Relaxed structures: P4/nmm ZrSiSe(001) on I4/mmm VNi3(001)

5 cells of ZrSiSe(001) on 5 of VNi3(001), with [1-20] along [120]; the film is strained by −3.5% and −3.5% in the plane and +4.9% along its normal. The learned potential PET-MAD placed the film on the substrate, for up to three pairs of terminations. DFT then relaxed up to 6 Å on each side of the interface, with the rest of the substrate held and the rest of the film rigid, and the same atoms of each slab alone.

The interface (60 Ni, 20 Se, 20 Si, 20 V and 20 Zr atoms), relaxed in r2SCAN+rVV10:
140
Lattice="3.484 6.968 0 -6.968 3.484 0 0 0 43.2" pbc="T T F"
Ni -3.482 1.743 6.629
Ni 0.002 1.743 6.629
Ni -5.225 3.484 6.629
Ni -1.741 3.484 6.629
Ni -3.482 5.227 6.629
Ni 0.002 5.227 6.629
Ni -5.224 6.968 6.629
Ni -1.741 6.968 6.629
Ni 1.743 6.968 6.629
Ni -3.482 8.711 6.629
Ni 0 0 8.284
V -1.741 1.743 8.277
Ni -3.484 3.484 8.284
Ni 0 3.484 8.284
V -5.225 5.227 8.277
V -1.741 5.227 8.277
V 1.743 5.227 8.277
Ni -3.484 6.968 8.284
Ni 0 6.968 8.284
V -1.741 8.711 8.277
Ni -3.483 1.741 10.071
Ni 0.001 1.741 10.071
Ni -5.225 3.484 10.071
Ni -1.741 3.484 10.071
Ni -3.483 5.225 10.071
Ni 0.001 5.225 10.071
Ni -5.225 6.968 10.071
Ni -1.741 6.968 10.071
Ni 1.743 6.968 10.071
Ni -3.483 8.709 10.071
V 0 0 11.827
Ni -1.742 1.742 11.827
V -3.484 3.484 11.827
V 0 3.484 11.827
Ni -5.226 5.226 11.827
Ni -1.742 5.226 11.827
Ni 1.742 5.226 11.827
V -3.484 6.968 11.827
V 0 6.968 11.827
Ni -1.742 8.71 11.827
Ni -3.484 1.742 13.604
Ni 0 1.742 13.604
Ni -5.226 3.484 13.604
Ni -1.742 3.484 13.604
Ni 1.742 3.484 13.604
Ni -3.484 5.226 13.604
Ni 0 5.226 13.604
Ni -1.742 6.968 13.604
Ni 1.742 6.968 13.604
Ni -3.484 8.71 13.604
Ni 0.001 0 15.401
V -1.748 1.735 15.358
Ni -3.496 3.483 15.38
Ni 0.001 3.472 15.379
V -5.233 5.232 15.358
V -1.742 5.226 15.359
V 1.749 5.219 15.358
Ni -3.485 6.98 15.38
Ni 0.012 6.969 15.38
V -1.735 8.717 15.358
Ni -1.766 3.47 17.132
Ni 0.014 5.2 17.131
Ni -3.497 5.25 17.132
Ni -1.717 6.981 17.132
Ni -3.484 1.742 17.178
Ni -0.016 1.763 17.193
Ni -5.205 3.501 17.194
Ni 1.742 3.484 17.178
Ni 1.722 6.95 17.192
Ni -3.466 8.69 17.193
V 0.001 0.001 18.844
Ni -1.741 5.226 18.82
Ni -1.819 1.676 18.931
Ni 1.806 5.15 18.931
Ni -5.29 5.304 18.934
V -0.025 6.828 18.947
V -3.344 6.941 18.947
Ni -1.665 8.773 18.934
V -0.141 3.509 18.953
V -3.457 3.625 18.952
Se -2.078 2.743 20.965
Se 0.749 4.876 20.967
Se -4.211 5.569 20.965
Se -1.384 7.703 20.967
Se -6.957 3.481 21.214
Zr -1.731 5.223 22.098
Zr 0.364 2.456 22.184
Zr -4.497 3.128 22.184
Zr 1.036 7.319 22.184
Zr -3.826 7.989 22.185
Si -1.031 1.396 24.337
Si -3.473 1.739 24.334
Si -0.688 3.838 24.318
Si -3.115 4.18 24.318
Si -5.558 4.523 24.337
Si 2.096 5.922 24.337
Si -0.346 6.266 24.318
Si -2.773 6.607 24.318
Si -5.215 6.965 24.334
Si -2.43 9.05 24.337
Zr -2.079 2.784 26.507
Zr -6.957 3.481 26.507
Zr 0.708 4.874 26.507
Zr -4.169 5.571 26.507
Zr -1.382 7.662 26.507
Se 0.359 2.436 27.634
Se -4.519 3.133 27.634
Se -1.731 5.223 27.634
Se 1.056 7.313 27.634
Se -3.822 8.01 27.634
Se -2.079 2.782 29.98
Se -6.956 3.479 29.98
Se 0.709 4.872 29.98
Se -4.169 5.569 29.98
Se -1.382 7.66 29.98
Zr 0.361 2.432 31.107
Zr -4.517 3.129 31.107
Zr -1.73 5.219 31.107
Zr 1.057 7.31 31.107
Zr -3.82 8.007 31.107
Si -1.032 1.39 33.276
Si -3.468 1.739 33.276
Si -0.68 3.829 33.276
Si -3.122 4.177 33.276
Si -5.558 4.526 33.276
Si 2.107 5.92 33.276
Si -0.335 6.267 33.276
Si -2.771 6.616 33.276
Si -5.213 6.964 33.276
Si -2.425 9.054 33.276
Zr -2.073 2.789 35.435
Zr -6.95 3.486 35.435
Zr 0.714 4.879 35.435
Zr -4.163 5.576 35.435
Zr -1.376 7.667 35.435
Se 0.365 2.441 36.639
Se -4.513 3.138 36.639
Se -1.725 5.229 36.639
Se 1.062 7.319 36.639
Se -3.816 8.016 36.639

The strained slab of P4/nmm ZrSiSe(001) alone (20 Se, 20 Si and 20 Zr atoms), relaxed in r2SCAN+rVV10:
60
Lattice="3.484 6.968 0 -6.968 3.484 0 0 0 28.8" pbc="T T F"
Se -2.077 2.785 6.555
Se -6.954 3.482 6.555
Se 0.711 4.875 6.555
Se -4.167 5.572 6.555
Se -1.38 7.663 6.555
Zr 0.363 2.437 7.745
Zr -4.515 3.133 7.745
Zr -1.728 5.224 7.745
Zr 1.059 7.314 7.745
Zr -3.818 8.011 7.745
Si -1.03 1.39 9.924
Si -3.47 1.74 9.924
Si -0.682 3.83 9.924
Si -3.121 4.178 9.924
Si -5.56 4.527 9.924
Si 2.105 5.92 9.924
Si -0.333 6.268 9.924
Si -2.773 6.617 9.924
Si -5.211 6.965 9.924
Si -2.424 9.055 9.924
Zr -2.075 2.784 12.101
Zr -6.952 3.48 12.101
Zr 0.713 4.874 12.101
Zr -4.165 5.571 12.101
Zr -1.378 7.661 12.101
Se 0.363 2.435 13.228
Se -4.514 3.132 13.228
Se -1.727 5.223 13.228
Se 1.06 7.313 13.228
Se -3.817 8.01 13.228
Se -2.074 2.781 15.574
Se -6.952 3.478 15.574
Se 0.713 4.872 15.574
Se -4.165 5.569 15.574
Se -1.377 7.659 15.574
Zr 0.365 2.432 16.701
Zr -4.513 3.128 16.701
Zr -1.725 5.219 16.701
Zr 1.062 7.309 16.701
Zr -3.816 8.006 16.701
Si -1.028 1.389 18.87
Si -3.463 1.738 18.87
Si -0.676 3.829 18.87
Si -3.118 4.176 18.87
Si -5.554 4.526 18.87
Si 2.111 5.919 18.87
Si -0.331 6.267 18.87
Si -2.766 6.616 18.87
Si -5.208 6.963 18.87
Si -2.421 9.054 18.87
Zr -2.069 2.788 21.029
Zr -6.946 3.485 21.029
Zr 0.719 4.879 21.029
Zr -4.159 5.576 21.029
Zr -1.372 7.666 21.029
Se 0.369 2.441 22.233
Se -4.508 3.138 22.233
Se -1.721 5.228 22.233
Se 1.066 7.318 22.233
Se -3.811 8.015 22.233

The interface (60 Ni, 20 Se, 20 Si, 20 V and 20 Zr atoms), relaxed in r2SCAN+rVV10:
140
Lattice="3.484 6.968 0 -6.968 3.484 0 0 0 43.2" pbc="T T F"
V 0.001 0.002 6.615
V -3.482 3.486 6.615
V 0.002 3.486 6.615
V -3.482 6.97 6.615
V 0.001 6.97 6.615
Ni -1.742 1.743 6.664
Ni -5.226 5.227 6.664
Ni -1.742 5.227 6.664
Ni 1.742 5.227 6.664
Ni -1.742 8.711 6.664
Ni -3.484 1.742 8.376
Ni 0 1.742 8.376
Ni -5.226 3.484 8.376
Ni -1.742 3.484 8.376
Ni 1.742 3.484 8.376
Ni -3.484 5.226 8.376
Ni 0 5.226 8.376
Ni -1.742 6.968 8.376
Ni 1.742 6.968 8.376
Ni -3.484 8.71 8.376
Ni 0.001 0.002 10.159
V -1.744 1.743 10.173
Ni -3.483 3.486 10.159
Ni 0.001 3.486 10.159
V -5.228 5.227 10.173
V -1.744 5.227 10.173
V 1.74 5.227 10.173
Ni -3.483 6.969 10.159
Ni 0.001 6.97 10.159
V -1.744 8.711 10.173
Ni -3.484 1.742 11.928
Ni 0 1.742 11.928
Ni -5.226 3.484 11.928
Ni -1.742 3.484 11.928
Ni 1.742 3.484 11.928
Ni -3.484 5.226 11.928
Ni 0 5.226 11.928
Ni -1.742 6.968 11.928
Ni 1.742 6.968 11.928
Ni -3.484 8.71 11.928
V 0 0 13.705
Ni -1.742 1.742 13.705
V -3.484 3.484 13.705
V 0 3.484 13.705
Ni -5.226 5.226 13.705
Ni -1.742 5.226 13.705
Ni 1.742 5.226 13.705
V -3.484 6.968 13.705
V 0 6.968 13.705
Ni -1.742 8.71 13.705
Ni -3.485 1.746 15.475
Ni -0.001 1.736 15.475
Ni -5.221 3.483 15.476
Ni -1.744 3.483 15.466
Ni 1.736 3.483 15.475
Ni -3.485 5.231 15.476
Ni 0 5.224 15.477
Ni -1.744 6.969 15.475
Ni 1.745 6.97 15.476
Ni -3.482 8.711 15.465
V -5.228 5.227 17.232
V -1.728 1.754 17.262
Ni -3.463 3.496 17.286
Ni -0.027 3.462 17.285
V -1.758 5.217 17.254
V 1.752 5.21 17.251
Ni -3.495 6.991 17.284
Ni -0.002 6.977 17.256
V -1.753 8.723 17.262
Ni -3.463 10.432 17.286
Ni -0.008 5.24 18.913
Ni -1.72 6.97 18.937
Ni 1.725 6.954 18.919
Ni 0.008 8.685 18.94
Ni -0.01 1.713 18.979
Ni -5.196 3.479 18.973
Ni 1.716 3.5 18.959
Ni -3.479 5.255 18.961
Ni -1.745 3.487 19.089
Ni -3.479 8.718 19.082
Se -5.249 5.342 20.848
Se -3.149 2.566 21.04
Se -2.483 7.46 21.042
Se -0.397 4.639 21.067
Se 2.411 6.73 21.069
Zr -5.59 2.921 22.149
Zr 2.045 4.289 22.148
Zr -2.832 5.013 22.148
Zr -0.716 2.196 22.152
Zr -0.035 7.095 22.162
Si 0.321 0.817 24.32
Si -2.122 1.167 24.32
Si 0.664 3.254 24.32
Si -1.775 3.607 24.319
Si -4.21 3.958 24.319
Si 1.012 5.696 24.32
Si -1.427 6.047 24.32
Si -3.868 6.395 24.319
Si -1.076 8.485 24.32
Si -3.515 8.832 24.318
Zr -3.168 2.561 26.498
Zr -0.38 4.652 26.498
Zr -5.258 5.348 26.498
Zr 2.407 6.742 26.498
Zr -2.471 7.439 26.498
Se -0.73 2.213 27.624
Se -5.607 2.91 27.624
Se 2.058 4.303 27.624
Se -2.82 5 27.624
Se -0.033 7.091 27.624
Se -3.167 2.559 29.97
Se -0.38 4.649 29.97
Se -5.258 5.346 29.97
Se 2.407 6.74 29.97
Se -2.47 7.437 29.97
Zr -0.728 2.209 31.097
Zr -5.606 2.906 31.097
Zr 2.059 4.3 31.097
Zr -2.818 4.996 31.097
Zr -0.031 7.087 31.097
Si 0.322 0.819 33.267
Si -2.121 1.167 33.267
Si 0.667 3.257 33.267
Si -1.769 3.606 33.267
Si -4.211 3.954 33.267
Si 1.018 5.697 33.267
Si -1.424 6.044 33.267
Si -3.859 6.394 33.267
Si -1.072 8.484 33.267
Si -3.514 8.832 33.267
Zr -3.161 2.566 35.425
Zr -0.374 4.657 35.425
Zr -5.252 5.353 35.425
Zr 2.413 6.747 35.425
Zr -2.465 7.444 35.425
Se -0.724 2.218 36.629
Se -5.601 2.915 36.629
Se 2.064 4.309 36.629
Se -2.814 5.006 36.629
Se -0.027 7.096 36.629
